Relaxed structures: Y2PF3

In Y2PF3, one P atom in 4 was replaced by C or Si. All runs used one cell of 24 atoms, in which the atoms and the lattice relaxed.

Y2PF3 (Cmmm), relaxed in PBEsol (GPAW):
{"group": "Cmmm", "cell": {"a": 7.878, "b": 8.555, "c": 4.155}, "sites": [["F", "2d", 0, 0, 0.5], ["F", "4f", 0.25, 0.25, 0.5], ["P", "2b", 0, 0.5, 0], ["Y", "4h", 0.2241, 0.5, 0.5]]}

C substituting for P in Y2PF3 (Cmmm), 1 in 4, spin-polarized, relaxed in r2SCAN (VASP):
{"group": "Fmmm", "cell": {"a": 8.142, "b": 15.742, "c": 17.192}, "sites": [["C", "4a", 0, 0, 0], ["F", "8d", 0.25, 0, 0.25], ["F", "8e", 0.25, 0.25, 0], ["F", "32p", 0.226, 0.1189, 0.1255], ["P", "4b", 0, 0, 0.5], ["P", "8c", 0, 0.25, 0.25], ["Y", "16k", 0.25, 0.1372, 0.25], ["Y", "16o", 0.2326, 0.1082, 0]]}

C substituting for P in Y2PF3 (Cmmm), 1 in 4, spin-polarized, relaxed in PBEsol (GPAW):
{"group": "Fmmm", "cell": {"a": 8.071, "b": 15.632, "c": 17.079}, "sites": [["C", "4a", 0, 0, 0], ["F", "8d", 0.25, 0, 0.25], ["F", "8e", 0.25, 0.25, 0], ["F", "32p", 0.2268, 0.1192, 0.1254], ["P", "4b", 0, 0, 0.5], ["P", "8c", 0, 0.25, 0.25], ["Y", "16k", 0.25, 0.1371, 0.25], ["Y", "16o", 0.2326, 0.1084, 0]]}

Si substituting for P in Y2PF3 (Cmmm), 1 in 4, spin-polarized, relaxed in r2SCAN (VASP):
{"group": "Fmmm", "cell": {"a": 8.519, "b": 15.942, "c": 17.226}, "sites": [["F", "8d", 0.25, 0, 0.25], ["F", "8e", 0.25, 0.25, 0], ["F", "32p", 0.2499, 0.1235, 0.1253], ["P", "4b", 0, 0, 0.5], ["P", "8c", 0, 0.25, 0.25], ["Si", "4a", 0, 0, 0], ["Y", "16k", 0.25, 0.1383, 0.25], ["Y", "16o", 0.2412, 0.1136, 0.5]]}

Si substituting for P in Y2PF3 (Cmmm), 1 in 4, spin-polarized, relaxed in PBEsol (GPAW):
{"group": "Fmmm", "cell": {"a": 8.44, "b": 15.83, "c": 17.109}, "sites": [["F", "8d", 0.25, 0, 0.25], ["F", "8e", 0.25, 0.25, 0], ["F", "32p", 0.2494, 0.1235, 0.1253], ["P", "4b", 0, 0, 0.5], ["P", "8c", 0, 0.25, 0.25], ["Si", "4a", 0, 0, 0], ["Y", "16k", 0.25, 0.1381, 0.25], ["Y", "16o", 0.241, 0.1138, 0.5]]}
